Relaxed structures: Pmc21 InGaN2(100) [wurtzite (11-20)] on P4mm BaTiO3(110)

2 cells of InGaN2(100) on 3 of BaTiO3(110), with [001] along [1-10]; the film is strained by +3.6% and +3.2% in the plane and −2.1% along its normal. The learned potential PET-MAD placed the film on the substrate, for up to three pairs of terminations. DFT then relaxed up to 6 Å on each side of the interface, with the rest of the substrate held and the rest of the film rigid, and the same atoms of each slab alone.

The interface (21 Ba, 28 Ga, 28 In, 56 N, 63 O and 21 Ti atoms), relaxed in r2SCAN+rVV10:
217
Lattice="0 5.6231 0 -12.1137 0 0 0 0 56" pbc="T T F"
O -10.14 1.396 7.153
O -6.103 1.396 7.153
O -2.065 1.396 7.153
Ba -8.078 5.618 8.175
Ba -4.04 5.618 8.175
Ba -0.002 5.618 8.175
O -8.149 2.929 8.336
O -4.111 2.929 8.336
O -0.073 2.929 8.336
Ti -10.055 2.592 8.417
Ti -6.017 2.592 8.417
Ti -1.979 2.592 8.417
O -10.158 4.353 9.66
O -6.12 4.353 9.66
O -2.082 4.353 9.66
O -10.129 1.456 9.824
O -6.091 1.456 9.824
O -2.053 1.456 9.824
Ti -10.01 5.542 11.13
Ti -5.972 5.542 11.13
Ti -1.934 5.542 11.13
O -8.167 5.612 11.128
O -4.129 5.612 11.128
O -0.091 5.612 11.128
Ba -12.098 2.79 11.173
Ba -8.06 2.79 11.173
Ba -4.022 2.79 11.173
O -10.139 1.406 12.556
O -6.101 1.406 12.556
O -2.063 1.406 12.556
O -10.139 4.217 12.556
O -6.101 4.217 12.556
O -2.063 4.217 12.556
Ba -12.101 0 13.961
Ba -8.063 0 13.961
Ba -4.025 0 13.961
Ti -10.026 2.812 13.961
O -8.161 2.812 13.961
Ti -5.989 2.812 13.961
O -4.123 2.812 13.961
Ti -1.951 2.812 13.961
O -0.085 2.812 13.961
O -10.139 1.406 15.367
O -6.101 1.406 15.367
O -2.063 1.406 15.367
O -10.139 4.217 15.367
O -6.101 4.217 15.367
O -2.063 4.217 15.367
Ti -10.026 0 16.773
O -8.161 0 16.773
Ti -5.989 0 16.773
O -4.123 0 16.773
Ti -1.951 0 16.773
O -0.085 0 16.773
Ba -12.101 2.812 16.773
Ba -8.063 2.812 16.773
Ba -4.025 2.812 16.773
O -10.139 1.406 18.179
O -6.101 1.406 18.179
O -2.063 1.406 18.179
O -10.139 4.217 18.179
O -6.101 4.217 18.179
O -2.063 4.217 18.179
Ba -12.101 0 19.585
Ba -8.063 0 19.585
Ba -4.025 0 19.585
Ti -10.026 2.812 19.585
O -8.161 2.812 19.585
Ti -5.989 2.812 19.585
O -4.123 2.812 19.585
Ti -1.951 2.812 19.585
O -0.085 2.812 19.585
O -6.105 4.214 20.948
O -10.132 1.341 20.985
O -6.123 1.407 20.998
O -2.052 1.464 20.998
O -10.156 4.128 21.012
O -2.056 4.258 21.007
Ti -5.999 0.025 22.307
Ba -3.951 2.8 22.343
O -4.144 0.021 22.367
Ba -8.152 2.82 22.355
O -8.181 5.583 22.437
Ti -1.908 5.55 22.441
O -0.062 5.605 22.417
Ti -10.056 0.08 22.48
Ba -12.092 2.826 22.471
O -6.088 4.102 23.647
O -10.199 1.415 23.734
O -6.125 1.242 23.821
O -2.079 4.333 23.82
O -1.952 1.476 23.914
O -10.16 4.194 24.077
O -4.136 2.74 25.021
Ti -6.004 2.857 24.967
O -8.015 2.747 25.1
Ba -4.153 5.489 25.112
Ba -7.924 5.587 25.258
Ba -0.037 0.025 25.383
Ti -2.251 2.527 25.426
Ti -9.758 2.845 25.451
O -0.543 3.117 26.008
O -9.796 1.212 26.258
O -6.174 4.005 26.358
O -2.484 1.204 26.598
N -10.005 3.891 27.282
N -5.401 1.275 27.548
N -3.644 4.13 27.659
Ga -11.773 2.909 27.761
Ga -10.067 0.237 27.883
N -11.765 1.023 27.855
Ga -5.35 3.197 27.865
Ga -3.703 0.412 27.996
In -6.635 0.352 29.111
In -8.736 3.111 29.066
N -8.801 0.868 29.228
In -2.645 3.168 29.273
N -0.533 3.689 29.325
N -6.614 3.751 29.287
In -0.733 0.256 29.409
N -2.754 0.998 29.528
N -9.847 3.895 30.809
Ga -9.762 0.278 30.924
N -5.596 1.121 30.887
Ga -11.666 3.073 30.936
Ga -5.668 3.115 30.931
N -3.866 3.943 30.93
Ga -3.8 0.304 31.01
N -11.55 1.097 30.968
In -6.687 0.286 32.555
In -0.63 0.286 32.555
N -8.815 0.889 32.553
N -2.758 0.889 32.553
In -8.755 3.108 32.552
In -2.698 3.108 32.552
N -6.63 3.694 32.552
N -0.574 3.694 32.552
Ga -9.787 0.295 34.189
Ga -3.73 0.295 34.189
N -11.593 1.111 34.19
N -5.537 1.111 34.19
Ga -11.708 3.098 34.189
Ga -5.652 3.098 34.189
N -9.904 3.924 34.188
N -3.847 3.924 34.188
In -6.687 0.286 35.826
In -0.63 0.286 35.826
N -8.815 0.889 35.825
N -2.758 0.889 35.825
In -8.755 3.108 35.824
In -2.698 3.108 35.824
N -6.63 3.694 35.824
N -0.574 3.694 35.824
Ga -9.787 0.295 37.461
Ga -3.73 0.295 37.461
N -11.593 1.111 37.462
N -5.537 1.111 37.462
Ga -11.708 3.098 37.461
Ga -5.652 3.098 37.461
N -9.904 3.924 37.46
N -3.847 3.924 37.46
In -6.687 0.286 39.098
In -0.63 0.286 39.098
N -8.815 0.889 39.097
N -2.758 0.889 39.097
In -8.755 3.108 39.095
In -2.698 3.108 39.095
N -6.63 3.694 39.096
N -0.574 3.694 39.096
Ga -9.787 0.295 40.733
Ga -3.73 0.295 40.733
N -11.593 1.111 40.734
N -5.537 1.111 40.734
Ga -11.708 3.098 40.732
Ga -5.652 3.098 40.732
N -9.904 3.924 40.731
N -3.847 3.924 40.731
In -6.687 0.286 42.37
In -0.63 0.286 42.37
N -8.815 0.889 42.369
N -2.758 0.889 42.369
In -8.755 3.108 42.367
In -2.698 3.108 42.367
N -6.63 3.694 42.368
N -0.574 3.694 42.368
Ga -9.787 0.295 44.004
Ga -3.73 0.295 44.004
N -11.593 1.111 44.005
N -5.537 1.111 44.005
Ga -11.708 3.098 44.004
Ga -5.652 3.098 44.004
N -9.904 3.924 44.003
N -3.847 3.924 44.003
In -6.684 0.29 45.626
In -0.628 0.29 45.626
N -8.818 0.884 45.629
N -2.761 0.884 45.629
In -8.753 3.104 45.62
In -2.696 3.104 45.62
N -6.62 3.694 45.627
N -0.563 3.694 45.627
Ga -9.784 0.3 47.306
Ga -3.727 0.3 47.306
N -11.583 1.12 47.319
N -5.526 1.12 47.319
Ga -11.71 3.111 47.304
Ga -5.653 3.111 47.304
N -9.91 3.931 47.317
N -3.853 3.931 47.317
In -6.84 0.178 48.732
In -0.783 0.178 48.732
In -8.597 2.988 48.728
In -2.54 2.988 48.728
N -8.786 0.935 48.838
N -2.729 0.935 48.838
N -6.654 3.748 48.831
N -0.597 3.748 48.831

The strained slab of Pmc21 InGaN2(100) [wurtzite (11-20)] alone (28 Ga, 28 In and 56 N atoms), relaxed in r2SCAN+rVV10:
112
Lattice="0 5.6231 0 -12.1137 0 0 0 0 34.56" pbc="T T F"
N -11.582 1.181 6.703
N -5.525 1.181 6.703
N -9.936 3.993 6.702
N -3.879 3.993 6.702
Ga -10.043 0.187 7.001
Ga -3.986 0.187 7.001
Ga -11.475 2.999 7
Ga -5.418 2.999 7
In -6.734 0.301 8.227
In -0.677 0.301 8.227
In -8.727 3.113 8.226
In -2.67 3.113 8.226
N -8.82 0.907 8.335
N -2.764 0.907 8.335
N -6.64 3.718 8.335
N -0.584 3.718 8.335
N -11.62 1.097 9.936
N -5.563 1.097 9.936
N -9.899 3.91 9.934
N -3.842 3.91 9.934
Ga -9.815 0.28 9.982
Ga -3.758 0.28 9.982
Ga -11.702 3.089 9.981
Ga -5.646 3.089 9.981
In -6.695 0.279 11.579
In -0.638 0.279 11.579
N -8.822 0.881 11.578
N -2.765 0.881 11.578
In -8.762 3.1 11.576
In -2.706 3.1 11.576
N -6.638 3.687 11.577
N -0.581 3.687 11.577
Ga -9.795 0.288 13.213
Ga -3.738 0.288 13.213
N -11.601 1.104 13.214
N -5.544 1.104 13.214
Ga -11.716 3.091 13.213
Ga -5.659 3.091 13.213
N -9.912 3.917 13.212
N -3.855 3.917 13.212
N -8.822 0.881 14.849
N -2.765 0.881 14.849
In -8.762 3.1 14.848
In -2.706 3.1 14.848
N -6.638 3.687 14.848
N -0.581 3.687 14.848
In -6.695 0.279 14.851
In -0.638 0.279 14.851
Ga -9.795 0.288 16.485
Ga -3.738 0.288 16.485
N -11.601 1.104 16.486
N -5.544 1.104 16.486
Ga -11.716 3.091 16.485
Ga -5.659 3.091 16.485
N -9.912 3.917 16.484
N -3.855 3.917 16.484
In -6.695 0.279 18.122
In -0.638 0.279 18.122
N -8.822 0.881 18.121
N -2.765 0.881 18.121
In -8.762 3.1 18.12
In -2.706 3.1 18.12
N -6.638 3.687 18.12
N -0.581 3.687 18.12
Ga -9.795 0.288 19.757
Ga -3.738 0.288 19.757
N -11.601 1.104 19.758
N -5.544 1.104 19.758
Ga -11.716 3.091 19.757
Ga -5.659 3.091 19.757
N -9.912 3.917 19.756
N -3.855 3.917 19.756
In -6.695 0.279 21.394
In -0.638 0.279 21.394
N -8.822 0.881 21.393
N -2.765 0.881 21.393
In -8.762 3.1 21.391
In -2.706 3.1 21.391
N -6.638 3.687 21.392
N -0.581 3.687 21.392
Ga -9.795 0.288 23.029
Ga -3.738 0.288 23.029
N -11.601 1.104 23.03
N -5.544 1.104 23.03
Ga -11.716 3.091 23.028
Ga -5.659 3.091 23.028
N -9.912 3.917 23.028
N -3.855 3.917 23.028
In -8.761 3.096 24.645
In -2.704 3.096 24.645
In -6.692 0.283 24.65
In -0.635 0.283 24.65
N -8.826 0.876 24.653
N -2.769 0.876 24.653
N -6.628 3.687 24.651
N -0.571 3.687 24.651
Ga -9.792 0.292 26.33
Ga -3.735 0.292 26.33
N -11.591 1.113 26.344
N -5.534 1.113 26.344
Ga -11.717 3.104 26.328
Ga -5.66 3.104 26.328
N -9.918 3.924 26.342
N -3.861 3.924 26.342
In -6.848 0.171 27.757
In -0.791 0.171 27.757
In -8.605 2.981 27.753
In -2.548 2.981 27.753
N -8.794 0.928 27.862
N -2.737 0.928 27.862
N -6.662 3.741 27.855
N -0.605 3.741 27.855

The interface (21 Ba, 28 Ga, 28 In, 56 N, 63 O and 21 Ti atoms), relaxed in r2SCAN+rVV10:
217
Lattice="0 5.6231 0 -12.1137 0 0 0 0 56" pbc="T T F"
O -10.14 1.396 6.865
O -6.103 1.396 6.865
O -2.065 1.396 6.865
Ba -8.078 5.618 7.886
Ba -4.04 5.618 7.886
Ba -0.002 5.618 7.886
O -8.149 2.929 8.048
O -4.111 2.929 8.048
O -0.073 2.929 8.048
Ti -10.055 2.592 8.129
Ti -6.017 2.592 8.129
Ti -1.979 2.592 8.129
O -10.158 4.353 9.372
O -6.12 4.353 9.372
O -2.082 4.353 9.372
O -10.129 1.456 9.536
O -6.091 1.456 9.536
O -2.053 1.456 9.536
Ti -10.01 5.542 10.842
Ti -5.972 5.542 10.842
Ti -1.934 5.542 10.842
O -8.167 5.612 10.84
O -4.129 5.612 10.84
O -0.091 5.612 10.84
Ba -12.098 2.79 10.885
Ba -8.06 2.79 10.885
Ba -4.022 2.79 10.885
O -10.139 1.406 12.268
O -6.101 1.406 12.268
O -2.063 1.406 12.268
O -10.139 4.217 12.268
O -6.101 4.217 12.268
O -2.063 4.217 12.268
Ba -12.101 0 13.673
Ba -8.063 0 13.673
Ba -4.025 0 13.673
Ti -10.026 2.812 13.673
O -8.161 2.812 13.673
Ti -5.989 2.812 13.673
O -4.123 2.812 13.673
Ti -1.951 2.812 13.673
O -0.085 2.812 13.673
O -10.139 1.406 15.079
O -6.101 1.406 15.079
O -2.063 1.406 15.079
O -10.139 4.217 15.079
O -6.101 4.217 15.079
O -2.063 4.217 15.079
Ti -10.026 0 16.485
O -8.161 0 16.485
Ti -5.989 0 16.485
O -4.123 0 16.485
Ti -1.951 0 16.485
O -0.085 0 16.485
Ba -12.101 2.812 16.485
Ba -8.063 2.812 16.485
Ba -4.025 2.812 16.485
O -10.139 1.406 17.891
O -6.101 1.406 17.891
O -2.063 1.406 17.891
O -10.139 4.217 17.891
O -6.101 4.217 17.891
O -2.063 4.217 17.891
Ba -12.101 0 19.297
Ba -8.063 0 19.297
Ba -4.025 0 19.297
Ti -10.026 2.812 19.297
O -8.161 2.812 19.297
Ti -5.989 2.812 19.297
O -4.123 2.812 19.297
Ti -1.951 2.812 19.297
O -0.085 2.812 19.297
O -10.142 1.408 20.739
O -6.104 1.435 20.691
O -2.071 1.43 20.66
O -10.138 4.21 20.669
O -6.107 4.234 20.737
O -2.066 4.23 20.751
Ti -10.012 0.043 22.132
O -8.173 0.029 22.128
O -4.144 0.003 22.125
O -0.105 0.008 22.13
Ba -12.094 2.802 22.053
Ba -8.056 2.825 22.071
Ba -4.046 2.834 22.09
Ti -5.972 5.582 22.131
Ti -1.932 5.582 22.139
O -2.122 1.552 23.36
O -10.134 4.134 23.393
O -6.046 1.474 23.468
O -10.167 1.238 23.638
O -6.161 4.36 23.621
O -2.078 4.414 23.659
Ti -6.038 2.684 24.827
Ti -1.908 2.688 24.751
O -8.176 2.805 24.786
O -0.068 2.816 24.764
Ti -10.034 2.932 24.77
O -4.171 2.955 24.965
Ba -8.097 5.591 25.086
Ba -4.091 0.13 25.173
Ba -12.079 5.562 25.223
O -1.934 1.354 25.96
O -10.178 4.101 26.109
O -6.305 1.53 26.182
N -9.648 1.18 27.793
N -1.525 3.958 27.806
In -7.605 1.946 27.913
N -7.504 4.063 27.872
In -1.786 1.848 28.014
N -3.74 1.032 28.091
In -9.531 4.675 28.051
In -3.466 4.607 28.264
N -0.393 0.937 29.39
Ga -10.689 1.765 29.372
N -10.859 3.749 29.449
Ga -0.526 4.57 29.419
N -6.53 0.958 29.515
Ga -6.622 4.604 29.49
Ga -4.735 1.708 29.567
N -4.843 3.7 29.562
N -9.818 1.165 31.121
In -1.562 1.74 31.109
In -7.691 1.761 31.143
N -7.614 3.979 31.149
N -1.522 3.972 31.102
N -3.705 1.15 31.207
In -9.745 4.569 31.152
In -3.657 4.567 31.216
N -6.528 0.93 32.775
N -0.471 0.93 32.775
Ga -10.779 1.746 32.774
Ga -4.722 1.746 32.774
N -10.895 3.74 32.773
N -4.838 3.74 32.773
Ga -6.643 4.566 32.774
Ga -0.586 4.566 32.774
N -9.806 1.152 34.41
N -3.749 1.152 34.41
In -7.679 1.755 34.411
In -1.622 1.755 34.411
N -7.622 3.97 34.409
N -1.565 3.97 34.409
In -9.746 4.556 34.409
In -3.689 4.556 34.409
N -6.528 0.93 36.047
N -0.471 0.93 36.047
Ga -10.779 1.746 36.046
Ga -4.722 1.746 36.046
N -10.895 3.74 36.045
N -4.838 3.74 36.045
Ga -6.643 4.566 36.045
Ga -0.586 4.566 36.045
N -9.806 1.152 37.682
N -3.749 1.152 37.682
In -7.679 1.755 37.683
In -1.622 1.755 37.683
N -7.622 3.97 37.681
N -1.565 3.97 37.681
In -9.746 4.556 37.68
In -3.689 4.556 37.68
N -6.528 0.93 39.319
N -0.471 0.93 39.319
Ga -10.779 1.746 39.318
Ga -4.722 1.746 39.318
N -10.895 3.74 39.317
N -4.838 3.74 39.317
Ga -6.643 4.566 39.317
Ga -0.586 4.566 39.317
N -9.806 1.152 40.954
N -3.749 1.152 40.954
In -7.679 1.755 40.955
In -1.622 1.755 40.955
N -7.622 3.97 40.953
N -1.565 3.97 40.953
In -9.746 4.556 40.952
In -3.689 4.556 40.952
N -6.528 0.93 42.591
N -0.471 0.93 42.591
Ga -10.779 1.746 42.589
Ga -4.722 1.746 42.589
N -10.895 3.74 42.588
N -4.838 3.74 42.588
Ga -6.643 4.566 42.589
Ga -0.586 4.566 42.589
N -9.806 1.152 44.225
N -3.749 1.152 44.225
In -7.679 1.755 44.227
In -1.622 1.755 44.227
N -7.622 3.97 44.225
N -1.565 3.97 44.225
In -9.746 4.556 44.224
In -3.689 4.556 44.224
Ga -10.798 1.754 45.818
Ga -4.741 1.754 45.818
Ga -6.63 4.566 45.819
Ga -0.573 4.566 45.819
N -6.548 0.934 45.872
N -0.491 0.934 45.872
N -10.879 3.748 45.87
N -4.822 3.748 45.87
N -9.806 1.126 47.471
N -3.749 1.126 47.471
N -7.623 3.937 47.47
N -1.566 3.937 47.47
In -7.717 1.722 47.58
In -1.66 1.722 47.58
In -9.709 4.534 47.577
In -3.652 4.534 47.577
Ga -11.023 1.828 48.807
Ga -4.966 1.828 48.807
Ga -6.403 4.638 48.806
Ga -0.346 4.638 48.806
N -6.506 0.835 49.106
N -0.449 0.835 49.106
N -10.919 3.647 49.103
N -4.863 3.647 49.103

The strained slab of Pmc21 InGaN2(100) [wurtzite (11-20)] alone (28 Ga, 28 In and 56 N atoms), relaxed in r2SCAN+rVV10:
112
Lattice="0 5.6231 0 -12.1137 0 0 0 0 34.56" pbc="T T F"
N -9.782 1.118 6.711
N -3.725 1.118 6.711
N -7.668 3.929 6.711
N -1.611 3.929 6.711
In -7.832 1.867 6.788
In -1.775 1.867 6.788
In -9.618 4.679 6.788
In -3.561 4.679 6.787
N -6.528 0.923 8.215
N -0.471 0.923 8.215
Ga -10.788 1.745 8.234
Ga -4.731 1.745 8.234
N -10.921 3.735 8.214
N -4.864 3.735 8.214
Ga -6.662 4.557 8.235
Ga -0.605 4.557 8.235
N -9.822 1.16 9.917
N -3.766 1.16 9.917
In -7.688 1.752 9.903
In -1.631 1.752 9.903
N -7.627 3.973 9.917
N -1.57 3.973 9.917
In -9.761 4.562 9.902
In -3.705 4.562 9.902
N -6.542 0.935 11.532
N -0.485 0.935 11.532
Ga -10.793 1.751 11.531
Ga -4.736 1.751 11.531
N -10.909 3.745 11.53
N -4.853 3.745 11.53
Ga -6.657 4.571 11.531
Ga -0.6 4.571 11.531
N -9.82 1.158 13.167
N -3.763 1.158 13.167
In -7.693 1.76 13.168
In -1.636 1.76 13.168
N -7.636 3.976 13.166
N -1.579 3.976 13.166
In -9.76 4.562 13.166
In -3.703 4.562 13.166
N -6.542 0.935 14.804
N -0.485 0.935 14.804
Ga -10.793 1.751 14.803
Ga -4.736 1.751 14.803
N -10.909 3.745 14.802
N -4.853 3.745 14.802
Ga -6.657 4.571 14.803
Ga -0.6 4.571 14.803
N -9.82 1.158 16.439
N -3.763 1.158 16.439
In -7.693 1.76 16.44
In -1.636 1.76 16.44
N -7.636 3.976 16.438
N -1.579 3.976 16.438
In -9.76 4.562 16.437
In -3.703 4.562 16.437
N -6.542 0.935 18.076
N -0.485 0.935 18.076
Ga -10.793 1.751 18.075
Ga -4.736 1.751 18.075
N -10.909 3.745 18.073
N -4.853 3.745 18.073
Ga -6.657 4.571 18.074
Ga -0.6 4.571 18.074
N -9.82 1.158 19.711
N -3.763 1.158 19.711
In -7.693 1.76 19.712
In -1.636 1.76 19.712
N -7.636 3.976 19.71
N -1.579 3.976 19.71
In -9.76 4.562 19.709
In -3.703 4.562 19.709
N -6.542 0.935 21.348
N -0.485 0.935 21.348
Ga -10.793 1.751 21.346
Ga -4.736 1.751 21.346
N -10.909 3.745 21.345
N -4.853 3.745 21.345
Ga -6.657 4.571 21.346
Ga -0.6 4.571 21.346
N -9.82 1.158 22.982
N -3.763 1.158 22.982
In -7.693 1.76 22.984
In -1.636 1.76 22.984
N -7.636 3.976 22.982
N -1.579 3.976 22.982
In -9.76 4.562 22.981
In -3.703 4.562 22.981
N -6.562 0.94 24.629
N -0.505 0.94 24.629
Ga -10.812 1.759 24.575
Ga -4.755 1.759 24.575
N -10.893 3.753 24.627
N -4.837 3.753 24.627
Ga -6.644 4.571 24.576
Ga -0.587 4.571 24.576
N -9.82 1.131 26.228
N -3.764 1.131 26.228
N -7.637 3.943 26.227
N -1.58 3.943 26.227
In -7.731 1.728 26.337
In -1.674 1.728 26.337
In -9.723 4.54 26.334
In -3.666 4.54 26.334
Ga -11.037 1.834 27.564
Ga -4.98 1.834 27.564
Ga -6.417 4.644 27.563
Ga -0.361 4.644 27.563
N -6.52 0.841 27.863
N -0.463 0.841 27.863
N -10.934 3.653 27.86
N -4.877 3.653 27.86
